Relaxed structures: amorphous SiO2/HfO2 with an oxide layer of 75% Sr and 25% Yb

Each slab has the added oxide between SiO2 below and HfO2 above. Learned potentials melted, quenched and relaxed it. DFT then relaxed only its middle, for up to 12 steps.

A slab (Hf24O105Si24Sr6Yb2), relaxed in r2SCAN:
161
Lattice="10.5 0 0 0 10.5 0 0 0 29" pbc="T T F"
O 8.038 7.598 5.295
O 9.515 9.741 5.318
O 1.297 8.131 5.381
O 1.598 0.231 5.545
O 1.614 5.299 5.498
O 8.597 4.931 5.681
O 2.584 2.646 5.795
O 6.602 9.758 5.774
Si 8.099 9.102 5.925
Si 0.568 9.525 5.878
Si 1.216 6.733 6.221
O 4.185 0.449 6.256
O 0.085 3.268 6.293
Si 1.607 3.85 6.303
Si 8.619 6.443 6.259
Si 2.69 1.112 6.377
O 10.165 6.702 6.661
Si 9.147 3.828 6.756
O 7.977 2.748 6.922
Si 5.559 10.349 6.914
O 8.351 9.051 7.537
O 0.426 9.484 7.504
O 7.773 6.522 7.632
O 2.138 6.81 7.556
O 6.371 1.012 7.661
O 2.039 4.202 7.821
O 2.243 1.185 7.947
O 9.152 0.88 8.122
Si 7.746 1.691 8.118
O 5.19 9.317 8.146
O 9.245 4.48 8.264
Si 9.56 9.828 8.292
Si 2.451 5.575 8.569
Si 8.066 5.465 8.812
O 4.051 5.562 8.814
O 6.657 4.666 8.891
Si 1.922 1.185 9.561
O 7.559 2.221 9.648
Si 5.282 4.943 9.668
Si 5.541 9.257 9.767
O 9.732 9.332 9.815
O 1.718 5.733 9.979
O 6.859 8.278 9.976
O 2.362 2.668 10.132
O 0.36 1.152 10.167
O 4.901 3.443 10.205
O 8.294 6.136 10.274
O 2.632 0.024 10.352
O 6.083 0.201 10.389
O 4.426 8.575 10.647
Si 7.163 1.286 10.92
O 5.723 5.969 10.861
Si 6.977 6.991 10.912
Si 9.985 10.491 10.919
Si 3.565 3.159 11.047
O 8.555 0.561 11.398
Si 1.997 5.671 11.601
O 3.351 4.633 11.786
Yb 2.901 9.15 11.889
O 2.244 7.133 12.165
O 0.225 9.89 12.237
O 6.695 2.054 12.275
O 3.741 2.206 12.345
O 0.901 4.731 12.266
O 7.452 7.218 12.434
Sr 9.255 5.405 12.515
O 4.533 10.125 13.077
Sr 0.721 2.402 13.175
O 8.848 3.287 13.296
Si 3.768 0.988 13.525
Si 7.287 3.011 13.567
O 2.286 0.426 13.716
O 6.326 4.319 13.706
O 8.668 9.102 13.68
Yb 4.197 4.028 13.84
Si 10.18 9.79 13.846
Si 7.831 7.712 13.969
Sr 6.663 10.434 14.159
O 9.98 0.729 14.474
O 8.881 6.655 14.566
O 0.584 8.693 14.616
O 4.587 1.801 14.667
O 2.329 3.344 14.743
O 6.548 8.001 14.839
O 7.134 2.123 14.903
O 3.763 5.63 15.106
O 0.601 5.378 15.771
Hf 10.487 7.212 15.887
Sr 3.131 9.22 15.905
Hf 2.383 4.638 16.158
Sr 6.051 5.807 16.22
Sr 9.125 2.156 16.367
O 6.515 0.172 16.617
Hf 5.535 2.006 16.633
O 4.268 3.702 16.902
O 7.014 3.449 17.039
O 1.576 7.726 16.985
O 3.95 0.615 17.235
O 9.193 7.759 17.25
O 9.043 0.098 17.629
O 3.983 7.437 17.771
Hf 7.371 9.358 17.855
O 6.773 7.424 17.954
O 9.392 4.018 18.051
O 2.042 4.097 18.128
O 5.525 2.232 18.744
Hf 7.476 3.839 18.929
Hf 2.129 7.518 18.883
O 0.47 1.888 18.996
Hf 4.013 3.851 18.962
O 5.704 5.132 18.958
Hf 4.342 0.432 19.148
O 5.786 9.463 19.11
Hf 0.359 3.859 19.248
O 0.576 6.12 19.199
Hf 5.24 7.228 19.214
Hf 9.452 7.281 19.181
O 0.52 8.854 19.217
Hf 10.087 0.156 19.261
O 3.158 9.191 19.648
O 3.205 2.142 19.725
O 8.259 2.214 19.728
O 8.304 5.683 19.711
O 3.293 5.856 19.684
O 8.463 9.127 19.666
O 4.455 0.428 21.284
O 9.706 0.428 21.288
O 4.453 3.928 21.286
O 9.705 3.928 21.29
O 4.456 7.428 21.283
O 9.707 7.427 21.288
O 1.927 0.428 21.477
O 7.178 0.428 21.481
O 1.926 3.929 21.481
O 7.176 3.926 21.48
O 1.927 7.428 21.48
O 7.18 7.427 21.48
Hf 3.042 2.179 21.767
Hf 8.293 2.178 21.773
Hf 3.041 5.679 21.767
Hf 8.292 5.676 21.771
Hf 3.043 9.178 21.765
Hf 8.294 9.177 21.77
Hf 0.458 0.426 22.871
Hf 5.706 0.426 22.87
Hf 0.456 3.927 22.874
Hf 5.705 3.925 22.871
Hf 0.457 7.428 22.873
Hf 5.706 7.426 22.867
O 4.41 2.179 23.242
O 9.662 2.18 23.248
O 4.409 5.682 23.241
O 9.66 5.679 23.247
O 4.411 9.181 23.24
O 9.661 9.18 23.245
O 1.604 2.176 23.294
O 6.852 2.177 23.297
O 1.603 5.678 23.295
O 6.851 5.675 23.293
O 1.604 9.178 23.293
O 6.852 9.176 23.293

A slab (Hf24O105Si24Sr6Yb2), relaxed in r2SCAN:
161
Lattice="10.5 0 0 0 10.5 0 0 0 29" pbc="T T F"
O 3.55 8.438 5.099
O 6.117 7.909 5.161
O 8.722 7.001 5.332
O 0.806 8.001 5.294
O 2.307 5.9 5.54
Si 2.321 7.546 5.721
O 5.354 0.035 5.758
O 6.654 5.325 5.801
Si 4.986 8.916 5.786
Si 7.18 6.887 5.891
O 6.625 2.439 6.163
Si 10.06 7.42 6.198
O 7.717 10.283 6.627
Si 6.469 0.862 6.683
O 0.992 3.598 6.734
Si 6.401 3.985 6.744
Si 1.484 5.181 6.789
O 0.138 6.085 6.958
O 9.618 8.591 7.25
O 4.889 4.062 7.314
O 2.421 7.739 7.336
O 7.299 7.582 7.377
O 4.834 8.659 7.392
Si 8.091 9.01 7.614
O 7.447 4.266 7.943
O 2.571 5.163 8.015
Si 1.266 2.675 8.069
O 0.709 1.144 8.182
Si 3.432 8.661 8.186
O 2.777 10.134 8.179
O 6.251 1.048 8.308
O 2.889 2.609 8.26
Si 3.678 4.028 8.38
Si 1.486 0.003 9.098
O 7.826 9.529 9.118
O 0.743 3.593 9.331
Si 7.297 4.981 9.399
O 0.796 9.057 9.414
O 3.801 7.72 9.507
Si 6.801 0.209 9.594
O 8.684 5.779 9.617
O 6.122 6.023 9.662
O 3.803 4.676 9.904
Si 3.352 6.321 10.319
O 5.585 9.944 10.349
O 1.742 6.641 10.443
O 7.227 3.746 10.489
O 1.96 0.551 10.563
O 7.517 1.162 10.65
Si 0.835 7.995 10.67
O 9.666 2.474 10.911
Si 0.333 3.64 10.918
O 9.854 7.562 11.046
Si 8.065 2.579 11.24
Si 9.057 6.164 11.151
Yb 5.953 7.312 11.332
O 10.074 4.961 11.557
O 4.138 6.335 11.722
O 1.288 8.881 11.947
O 1.462 3.268 11.976
O 3.701 9.568 12.022
Si 2.222 10.213 11.979
Si 5.199 10.193 11.966
Sr 3.839 3.375 12.148
O 7.774 6.494 12.087
O 5.128 1.231 12.393
O 6.168 9.123 12.698
O 8.035 2.693 12.816
O 1.884 0.593 13.256
Sr 10.25 1.747 13.441
Sr 6.553 1.703 14.261
O 4.958 3.765 14.344
O 8.341 0.111 14.545
Sr 7.51 8.217 14.596
O 5.498 6.649 14.658
Si 5.282 5.145 15.12
Sr 2.211 0.085 15.571
O 0.006 0.784 15.785
Si 8.982 0.33 16.029
O 3.898 5.226 16.142
O 5.651 9.225 16.241
O 6.325 4.644 16.301
O 5.369 1.441 16.383
Yb 4.471 7.409 16.575
O 2.676 8.473 16.576
O 2.843 2.173 16.662
O 8.176 1.558 16.805
Hf 4.513 3.28 16.822
O 7.828 6.899 16.864
O 8.664 9.472 16.892
Si 5.345 0.018 17.137
Sr 1.796 5.332 17.692
O 3.978 10.394 18.032
Hf 7.225 5.396 18.159
O 5.9 7.083 18.337
Hf 7.705 8.38 18.278
O 6.45 0.049 18.391
O 0.806 3.238 18.371
O 5.961 3.376 18.365
O 0.74 7.362 18.389
O 1.282 0.059 18.486
O 3.49 3.699 18.508
O 3.433 6.947 18.499
Hf 2.323 1.898 18.606
Hf 7.547 2.037 18.614
Hf 2.323 8.648 18.553
O 8.546 3.873 18.753
O 8.487 6.653 19.199
O 9.181 9.058 19.572
O 9.165 1.535 19.677
Hf 10.185 3.415 19.932
Hf 10.455 0.012 20.025
O 3.886 1.68 19.959
Hf 10.189 7.188 20.021
Hf 5.061 10.454 20.046
Hf 4.812 3.629 20.125
Hf 4.785 7.001 20.06
O 3.815 8.868 20.066
O 6.368 5.235 20.217
O 0.442 5.28 20.299
O 6.382 8.769 20.344
O 1.091 1.82 20.42
O 6.424 1.755 20.386
O 1.099 8.787 20.433
O 3.905 5.296 20.494
O 2.917 0.026 21.979
O 8.169 0.028 21.982
O 2.914 3.536 21.985
O 8.163 3.534 21.983
O 2.915 7.025 21.983
O 8.163 7.03 21.982
O 0.389 0.029 22.181
O 5.64 0.027 22.171
O 0.384 3.529 22.174
O 5.634 3.53 22.177
O 0.385 7.028 22.174
O 5.636 7.028 22.179
Hf 1.501 1.78 22.463
Hf 6.752 1.78 22.459
Hf 1.504 5.28 22.465
Hf 6.753 5.279 22.465
Hf 1.504 8.777 22.461
Hf 6.756 8.778 22.465
Hf 4.169 0.026 23.563
Hf 9.416 0.028 23.57
Hf 4.166 3.529 23.57
Hf 9.415 3.529 23.568
Hf 4.166 7.027 23.571
Hf 9.417 7.028 23.568
O 2.869 1.781 23.934
O 8.117 1.782 23.936
O 2.871 5.286 23.944
O 8.121 5.286 23.941
O 2.873 8.779 23.933
O 8.123 8.781 23.94
O 0.06 1.78 23.992
O 5.311 1.776 23.984
O 0.064 5.276 23.991
O 5.315 5.275 23.995
O 0.066 8.776 23.991
O 5.316 8.78 23.991

A slab (Hf24O105Si24Sr6Yb2), relaxed in r2SCAN:
161
Lattice="10.5 0 0 0 10.5 0 0 0 29" pbc="T T F"
O 10.174 3.996 5.341
O 0.719 6.55 5.409
O 10.313 9.225 5.501
O 7.575 3.194 5.643
O 9.475 1.37 5.732
O 2.319 4.42 5.719
O 6.128 1.006 5.819
Si 9.132 2.937 6.049
O 4.923 3.544 5.993
Si 0.816 5 5.973
Si 0.765 8.012 6.112
O 2.261 8.677 6.172
Si 6.217 2.586 6.32
O 4.152 6.164 6.261
Si 10.264 0.127 6.386
O 5.412 8.695 6.395
Si 3.755 4.588 6.492
O 3.888 0.28 6.572
O 1.303 0.606 6.601
Si 5.433 10.312 6.713
Si 2.505 10.096 6.974
Si 4.936 7.294 7.138
O 0.504 5.069 7.571
O 6.242 6.45 7.585
O 9.269 3.171 7.653
O 0.287 7.834 7.657
O 9.679 10.195 7.848
O 6.409 2.52 7.945
O 8.171 8.088 8.006
O 3.454 4.271 8.056
O 6.099 10.469 8.196
Si 9.75 4.507 8.438
O 4.032 7.667 8.442
Si 9.619 8.668 8.406
O 8.523 5.543 8.565
Si 7.463 6.754 8.578
O 2.544 9.824 8.566
Si 6.594 1.3 9.006
Si 3.255 8.615 9.464
Si 3.502 4.48 9.689
O 7.998 1.011 9.781
O 1.251 2.304 9.939
O 10.028 4.3 10.004
O 4.474 5.741 10.043
O 9.899 8.47 9.974
O 6.937 6.723 10.14
O 5.561 1.608 10.194
O 2.024 4.833 10.239
O 2.032 7.867 10.184
O 4.034 3.279 10.642
Si 0.93 3.679 10.598
O 4.223 9.257 10.603
O 6.466 4.208 10.877
Si 5.836 5.731 10.901
Sr 2.731 0.96 11.001
Si 0.639 8.09 10.966
Si 7.711 0.705 11.372
Si 5.588 2.842 11.373
O 6.732 9.906 11.501
O 0.245 6.891 11.926
O 0.856 9.441 11.884
Si 5.156 9.723 11.94
Sr 8.81 5.383 12.013
O 7.063 2.039 12.059
O 9.037 0.293 12.201
O 0.55 3.699 12.195
O 5.713 6.154 12.426
O 4.554 0.595 12.467
O 5.039 3.192 12.919
Si 10.429 10.365 12.893
O 0.88 1.158 12.987
O 5.14 8.648 13.123
Si 0.904 2.735 13.498
O 2.51 2.849 13.713
Hf 4.563 6.948 13.955
Si 3.945 3.491 14.105
O 9.036 6.482 14.124
Yb 0.46 7.425 14.066
Sr 6.202 1.431 14.329
O 3.717 5.068 14.281
O 10.219 9.51 14.259
O 2.659 7.352 14.379
O 10.327 2.991 14.6
Sr 7.652 8.267 15.31
O 4.551 2.918 15.465
Sr 8.881 4.524 15.647
O 5.55 6.894 15.635
O 6.236 10.19 15.841
O 7.152 2.871 15.948
O 0.673 6.66 16.034
Yb 2.621 5.73 16.113
O 1.639 4.054 16.712
Sr 0.308 10.316 16.866
Hf 5.806 3.335 17.17
O 6.992 5.157 17.382
O 9.314 8.345 17.417
O 4.356 5.025 17.48
O 9.582 1.756 17.553
O 4.247 8.398 17.566
Hf 5.557 10.053 17.599
O 6.79 8.366 17.652
O 4.853 1.512 17.756
Hf 5.717 6.687 17.828
O 1.798 1.365 17.939
O 9.8 4.996 17.869
Hf 0.219 6.981 17.942
Hf 0.58 3.091 18.027
O 1.342 8.707 18.347
O 2.134 6.351 18.401
O 7.175 3.102 18.852
O 7.078 10.467 18.9
Hf 3.328 1.632 19.121
Hf 8.213 4.913 19.125
Hf 3.061 8.338 19.13
Hf 8.218 8.566 19.133
Hf 8.434 1.495 19.158
Hf 3.257 4.875 19.23
O 1.959 3.384 19.45
O 7.12 6.661 19.378
O 4.005 10.192 19.521
O 4.487 3.297 19.637
O 4.378 6.697 19.619
O 9.499 10.214 19.644
O 9.639 3.217 19.699
O 9.639 6.872 19.665
O 3.177 1.504 21.273
O 8.428 1.506 21.278
O 3.168 4.99 21.276
O 8.418 4.99 21.278
O 3.175 8.494 21.275
O 8.427 8.494 21.276
O 0.451 1.496 21.468
O 5.702 1.499 21.471
O 0.445 4.992 21.473
O 5.694 4.998 21.477
O 0.452 8.491 21.465
O 5.697 8.495 21.472
Hf 4.581 3.247 21.763
Hf 9.828 3.243 21.764
Hf 4.581 6.745 21.764
Hf 9.833 6.742 21.761
Hf 4.587 10.249 21.76
Hf 9.838 10.243 21.758
Hf 1.919 1.495 22.856
Hf 7.17 1.498 22.86
Hf 1.914 4.991 22.86
Hf 7.165 4.996 22.864
Hf 1.918 8.491 22.856
Hf 7.168 8.495 22.858
O 3.205 3.244 23.234
O 8.455 3.247 23.239
O 3.206 6.743 23.231
O 8.458 6.743 23.229
O 3.209 10.247 23.224
O 8.461 10.248 23.225
O 0.764 3.242 23.29
O 6.014 3.247 23.292
O 0.766 6.744 23.288
O 6.016 6.75 23.293
O 0.77 10.241 23.283
O 6.021 10.247 23.286

A slab (Hf24O105Si24Sr6Yb2), relaxed in r2SCAN:
161
Lattice="10.5 0 0 0 10.5 0 0 0 29" pbc="T T F"
O 3.506 0.895 5.096
O 6.03 0.002 5.223
O 0.724 1.404 5.246
O 8.492 1.073 5.324
O 3.828 8.836 5.535
Si 4.524 10.298 5.759
Si 2.151 1.126 5.979
Si 9.848 1.529 6.103
O 1.508 7.546 6.096
Si 7.138 0.727 6.169
O 4.62 3.964 6.208
O 7.426 4.479 6.152
O 1.972 4.996 6.305
O 9.909 5.659 6.386
O 9.697 3.078 6.51
Si 2.565 8.672 6.579
O 6.497 2.115 6.739
O 1.912 10.171 6.7
Si 6.124 3.7 6.811
Si 0.924 6.165 6.77
O 2.488 2.455 6.874
Si 3.104 3.962 6.875
Si 8.919 4.444 6.858
O 4.598 0.019 7.397
O 9.974 0.565 7.416
O 7.571 10.186 7.352
O 3.237 8.404 8.053
Si 8.942 10.105 8.234
O 3.309 4.565 8.34
O 0.801 6.593 8.339
O 6.092 4.233 8.354
O 8.658 4.427 8.476
O 9.435 8.549 8.469
Si 4.135 9.627 8.682
O 7.034 6.725 9.059
Si 4.622 4.033 9.203
Si 10.389 7.51 9.322
O 5.404 8.864 9.357
Si 8.143 5.571 9.527
O 4.29 2.494 9.568
O 8.831 0.262 9.697
O 3.411 0.057 9.765
O 9.399 6.439 10.043
Si 6.463 7.89 10.029
O 0.789 8.277 10.419
Si 3.504 1.468 10.581
O 4.753 4.856 10.583
O 7.408 4.907 10.81
O 7.642 8.686 10.769
Si 8.087 10.267 11.048
O 6.734 0.691 11.09
O 2.049 1.948 11.072
O 5.708 7.061 11.332
Si 6.015 5.307 11.526
O 3.081 7.941 11.816
O 4.395 1.312 11.918
O 1.149 6.184 11.889
Si 1.394 7.822 11.895
O 0.46 3.685 12.184
Si 5.715 0.51 12.358
O 5.291 9.427 12.363
O 8.808 10.326 12.437
Si 4.566 8.019 12.477
Si 1.436 2.391 12.559
Si 0.263 5.177 12.884
O 5.879 4.825 12.991
Sr 3.25 5.282 13.149
O 0.69 8.51 13.127
O 9.234 5.531 13.173
O 0.5 1.375 13.337
Sr 8.696 2.203 13.317
O 2.752 2.834 13.428
Sr 8.805 8.057 13.544
O 6.431 0.958 13.707
O 4.715 7.202 13.788
O 1.101 5.146 14.258
O 3.886 4.628 15.282
Sr 6.03 5.594 15.319
Sr 0.466 10.414 15.274
Hf 3.369 2.834 15.355
O 4.584 9.715 15.501
O 8.37 9.523 15.647
Yb 6.45 0.198 15.739
O 8.256 6.834 15.722
O 8.633 2.683 15.828
Sr 9.834 4.994 15.761
O 2.135 8.386 15.911
O 5.074 2.024 16.026
O 1.646 2.157 16.058
Si 3.705 8.594 16.197
O 4.644 7.263 16.525
Hf 8.492 8.083 17.189
O 10.248 9.137 17.636
O 6.926 1.208 17.678
O 10.281 1.214 17.719
O 3.372 3.614 17.749
O 6.729 9.154 17.709
Hf 8.624 2.474 17.759
O 6.722 3.785 17.75
O 10.431 3.759 17.814
O 3.325 1.151 17.898
Yb 1.375 7.824 17.919
O 3.544 8.889 17.907
Hf 1.54 2.283 18.038
Hf 5.11 2.302 18.036
O 9.977 6.54 18
O 7.16 6.67 18.325
Hf 5.383 7.725 18.33
O 1.848 6.04 18.961
Hf 6.736 4.97 19.309
Hf 10.486 5.071 19.272
O 4.872 6.069 19.294
Hf 10.241 10.351 19.314
Hf 3.321 4.791 19.355
Hf 3.317 10.327 19.378
Hf 6.969 10.413 19.377
O 5.163 0.908 19.53
O 8.592 1.125 19.543
O 1.52 0.91 19.565
O 8.6 4.095 19.667
O 5.11 3.615 19.802
O 1.584 3.652 19.809
O 1.564 8.933 19.763
O 8.566 9.037 19.774
O 5.136 8.944 19.891
O 3.331 4.891 21.449
O 6.835 4.89 21.445
O 10.346 4.891 21.449
O 3.34 10.14 21.456
O 6.843 10.141 21.458
O 10.344 10.142 21.452
O 3.342 2.364 21.649
O 6.847 2.365 21.646
O 3.338 7.615 21.65
O 6.84 7.614 21.641
O 10.339 7.616 21.644
O 10.345 2.364 21.651
Hf 1.593 3.482 21.937
Hf 5.093 3.48 21.931
Hf 8.596 3.479 21.933
Hf 1.589 8.732 21.937
Hf 5.09 8.732 21.941
Hf 8.591 8.732 21.936
Hf 3.344 0.895 23.04
Hf 6.845 0.897 23.04
Hf 10.345 0.893 23.041
Hf 3.336 6.142 23.034
Hf 6.838 6.145 23.029
Hf 10.339 6.146 23.034
O 1.589 4.852 23.411
O 5.086 4.851 23.399
O 8.589 4.854 23.401
O 1.591 10.101 23.412
O 5.093 10.102 23.413
O 8.598 10.102 23.41
O 1.595 2.044 23.467
O 5.096 2.044 23.46
O 8.594 2.045 23.467
O 1.585 7.295 23.464
O 5.091 7.292 23.462
O 8.586 7.294 23.461

A slab (Hf24O105Si24Sr6Yb2), relaxed in r2SCAN:
161
Lattice="10.5 0 0 0 10.5 0 0 0 29" pbc="T T F"
O 4.682 3.587 5.231
O 3.889 1.062 5.315
O 7.399 4.626 5.343
O 5.248 6.187 5.309
O 4.439 8.883 5.405
O 0.279 1.008 5.748
O 2.062 2.992 5.668
Si 5.783 4.693 5.726
O 9.86 3.636 5.919
Si 3.622 2.554 5.954
O 8.658 9.953 6.004
O 9.553 6.292 6.077
Si 5.192 7.603 6.103
Si 4.602 10.347 6.112
Si 0.587 2.57 6.24
Si 8.778 4.847 6.243
O 6.201 0.14 6.28
O 6.732 8.081 6.38
O 0.325 8.695 6.515
Si 10.162 10.208 6.545
Si 7.301 9.563 6.783
Si 10.303 7.266 7.168
O 5.727 4.439 7.319
O 4.367 7.405 7.473
O 3.867 2.398 7.574
O 4.069 10.345 7.658
O 8.222 4.952 7.79
O 1.017 6.368 7.784
O 0.714 2.523 7.855
O 10.142 0.188 8.099
O 9.318 7.638 8.413
O 7.586 9.566 8.385
Si 6.739 4.906 8.476
Si 4.22 1.172 8.6
Si 10.347 1.604 8.866
Si 4.479 6.776 8.947
O 5.965 6.157 9.108
O 8.886 2.222 9.183
O 3.177 5.843 9.214
O 5.614 1.552 9.323
Si 1.593 6.354 9.309
Si 8.488 8.669 9.383
O 7.239 4.126 9.833
O 3.268 0.743 9.864
O 1.4 7.908 9.867
O 4.352 7.937 10.053
O 0.884 5.271 10.211
O 0.614 1.536 10.273
O 9.651 9.293 10.299
Si 8.167 2.93 10.439
O 7.562 7.923 10.492
Si 5.604 2.109 10.903
Si 0.447 8.586 11.031
O 4.758 3.418 11.064
Sr 9.219 5.887 11.063
O 7.188 2.008 11.307
Si 3.531 0.453 11.457
O 9.225 3.537 11.51
Sr 2.693 4.406 11.587
Si 4.11 7.971 11.664
Si 0.893 0.985 11.768
O 0.999 9.898 11.782
O 5.011 0.923 11.87
O 3.466 9.44 11.996
O 0.18 7.483 12.143
Si 7.185 7.994 12.135
O 2.417 1.433 12.176
O 3.132 6.857 12.287
O 5.576 7.957 12.31
O 10.319 1.574 12.8
O 7.803 6.656 12.798
Si 9.892 3.175 13.025
O 7.797 9.189 13.005
O 0.698 4.096 13.194
Yb 1.641 7.328 13.912
O 8.808 3.125 14.175
Sr 8.201 0.625 14.397
Yb 8.058 7.686 14.763
O 1.888 9.133 14.955
O 10.231 7.719 15.056
Sr 4.366 10.246 15.213
Sr 1.671 3.855 15.486
O 2.496 6.245 15.476
O 6.775 6.199 15.512
O 6.451 8.828 15.614
O 6.319 1.414 15.681
Sr 7.086 3.901 15.707
Si 0.49 9.033 15.811
O 9.995 10.296 15.783
O 3.089 1.922 15.86
Hf 6.058 7.372 16.925
O 4.198 8.278 17.079
O 0.851 8.162 17.238
O 0.904 2.68 17.432
O 8.59 5.106 17.375
O 8.189 7.756 17.355
O 4.569 5.731 17.485
Hf 2.826 6.74 17.462
O 8.149 0.034 17.645
O 4.536 0.356 17.618
Hf 6.455 1.236 17.623
O 8.176 2.513 17.592
O 1.062 5.469 17.561
O 1.155 0.172 17.674
Hf 2.724 1.461 17.687
Hf 9.853 1.333 17.945
Hf 9.819 6.639 17.871
O 5.777 3.046 18.173
O 2.997 3.071 18.846
O 6.178 8.194 18.859
Hf 1.126 4.041 19.039
Hf 8.216 4.058 19.006
Hf 4.655 4.416 19.042
Hf 8.02 9.139 19.035
Hf 4.464 9.348 19.006
O 2.748 8.117 19.09
Hf 1.094 9.264 19.107
O 9.842 8.079 19.306
O 9.904 2.848 19.368
O 6.345 0.129 19.51
O 9.877 0.11 19.54
O 9.841 5.389 19.531
O 2.819 5.463 19.468
O 2.841 0.139 19.556
O 6.48 5.206 19.552
O 1.114 4.201 21.165
O 4.612 4.2 21.165
O 8.108 4.202 21.168
O 1.123 9.451 21.162
O 4.624 9.45 21.166
O 8.119 9.453 21.162
O 1.116 1.48 21.355
O 4.617 1.479 21.362
O 8.116 1.483 21.359
O 1.117 6.729 21.359
O 4.619 6.73 21.361
O 8.118 6.73 21.36
Hf 2.866 0.366 21.645
Hf 6.367 0.366 21.648
Hf 9.866 0.367 21.641
Hf 2.867 5.616 21.646
Hf 6.366 5.615 21.649
Hf 9.866 5.616 21.648
Hf 1.113 2.952 22.748
Hf 1.12 8.204 22.747
Hf 8.12 8.203 22.749
Hf 4.613 2.954 22.751
Hf 8.113 2.952 22.752
Hf 4.621 8.203 22.752
O 6.357 4.248 23.126
O 9.859 4.248 23.122
O 2.862 4.251 23.123
O 2.871 9.502 23.123
O 6.372 9.499 23.124
O 9.869 9.499 23.114
O 2.861 1.808 23.171
O 6.365 1.805 23.176
O 9.866 1.805 23.172
O 2.869 7.06 23.171
O 6.371 7.056 23.177
O 9.87 7.057 23.175

A slab (Hf24O105Si24Sr6Yb2), relaxed in r2SCAN:
161
Lattice="10.5 0 0 0 10.5 0 0 0 29" pbc="T T F"
O 6.337 0.711 5.224
O 6.951 3.549 5.154
O 4.456 2.57 5.525
O 8.089 6.135 5.48
O 9.718 8.455 5.537
Si 6.037 2.273 5.665
O 7.079 8.586 5.706
O 1.895 8.942 5.688
O 0.237 0.528 5.831
Si 7.242 4.876 6.126
Si 8.378 7.651 6.072
Si 0.393 9.435 6.13
Si 6.135 9.835 6.145
O 2.039 2.406 6.161
O 3.613 6.975 6.215
O 4.548 9.423 6.195
O 5.799 5.492 6.52
Si 3.227 8.515 6.543
Si 0.662 1.818 6.737
O 9.952 2.892 6.652
Si 3.451 2.865 6.78
O 3.433 4.455 7.062
Si 4.321 5.8 7.086
O 6.229 2.314 7.263
O 8.01 4.345 7.471
O 6.647 10.227 7.643
O 8.595 7.397 7.659
O 0.296 9.447 7.743
Si 8.977 3.139 7.935
O 2.76 8.645 8.117
O 3.767 2.085 8.198
Si 6.831 1.205 8.264
O 0.946 1.65 8.348
O 8.358 1.677 8.366
O 4.397 6.359 8.582
Si 1.286 8.733 8.805
O 0.512 7.299 8.981
Si 9.353 7.229 9.076
O 9.845 3.452 9.277
O 5.943 1.249 9.617
Si 4.395 1.912 9.711
Si 0.662 2.567 9.662
O 8.891 5.948 9.858
O 8.868 8.578 9.891
O 1.805 3.635 10.082
Si 4.292 6.646 10.169
O 1.27 9.544 10.178
O 4.749 3.233 10.54
O 2.717 6.256 10.463
O 3.433 1 10.623
O 4.818 8.09 10.699
O 0.257 1.479 10.828
O 5.231 5.637 11.008
Si 2.005 4.929 11.115
Si 0.652 10.455 11.344
Sr 7.967 1.283 11.424
Si 8.584 8.69 11.468
O 7.746 3.651 11.569
O 7.068 9.357 11.655
Si 4.73 4.299 11.759
Yb 9.109 5.344 11.797
O 0.672 5.164 11.929
O 9.689 9.906 11.898
Si 5.521 8.723 12.077
O 3.166 4.47 12.202
Si 3.395 0.636 12.259
O 8.737 7.389 12.353
O 4.541 9.983 12.434
O 1.821 0.037 12.456
Si 7.13 3.491 13.086
O 5.604 4.11 13.09
O 3.568 1.779 13.312
O 5.721 7.832 13.367
O 7.058 1.962 13.492
O 8.19 4.515 13.839
O 10.405 2.896 14.329
Sr 1.976 4.319 14.46
Sr 8.084 8.158 14.704
O 0.161 8.533 14.836
Si 9.354 3.936 14.963
Sr 1.232 0.789 15.133
O 10.203 5.343 15.154
Sr 5.085 1.313 15.391
Sr 4.181 8.091 15.37
O 7.097 9.915 15.882
O 2.701 2.699 15.953
O 8.37 3.274 16.045
O 2.407 6.396 15.958
Hf 0.427 7.093 16.016
O 3.287 10.173 15.96
O 9.051 7.322 16.805
O 1.166 1.145 17.707
O 8.952 1.187 17.741
O 6.417 1.303 17.724
O 1.222 7.976 17.746
Hf 7.635 10.102 17.744
Hf 2.391 2.92 17.846
O 1.244 4.734 17.802
O 6.584 4.818 17.799
O 3.895 7.972 17.76
O 6.738 8.102 17.924
Hf 7.954 2.967 17.989
O 9.063 4.693 18.011
Yb 2.735 9.97 18.014
O 3.774 4.431 18.212
Hf 2.714 6.285 18.161
Hf 7.939 6.374 18.189
O 3.739 1.589 18.444
O 9.358 9.625 18.958
Hf 10.395 1.057 19.242
Hf 5.269 8.135 19.326
Hf 5.348 1.063 19.43
Hf 0.002 4.621 19.392
Hf 5.373 4.788 19.378
Hf 0.108 8.177 19.426
O 9.326 2.831 19.546
O 4.232 9.843 19.512
O 4.168 6.43 19.639
O 9.395 6.576 19.564
O 6.712 10.007 19.734
O 1.353 2.926 19.777
O 6.398 2.95 19.77
O 1.453 6.388 19.823
O 1.298 9.912 19.825
O 6.666 6.392 19.872
O 0.219 1.174 21.474
O 5.468 1.174 21.481
O 0.219 4.675 21.475
O 5.468 4.674 21.481
O 0.22 8.173 21.476
O 5.469 8.173 21.48
O 2.746 1.169 21.676
O 7.994 1.169 21.676
O 2.746 4.669 21.674
O 7.995 4.67 21.675
O 2.748 8.169 21.672
O 7.997 8.168 21.676
Hf 1.634 2.919 21.959
Hf 6.883 2.919 21.965
Hf 1.634 6.419 21.958
Hf 6.883 6.419 21.965
Hf 1.635 9.919 21.96
Hf 6.884 9.918 21.965
Hf 4.219 1.168 23.065
Hf 9.472 1.169 23.06
Hf 4.218 4.668 23.065
Hf 9.47 4.669 23.061
Hf 4.219 8.167 23.064
Hf 9.472 8.167 23.062
O 0.266 2.92 23.431
O 5.515 2.921 23.439
O 0.267 6.422 23.433
O 5.514 6.422 23.439
O 0.266 9.923 23.432
O 5.515 9.921 23.437
O 3.074 2.92 23.487
O 8.326 2.919 23.487
O 3.073 6.419 23.486
O 8.326 6.418 23.489
O 3.074 9.919 23.487
O 8.326 9.919 23.488
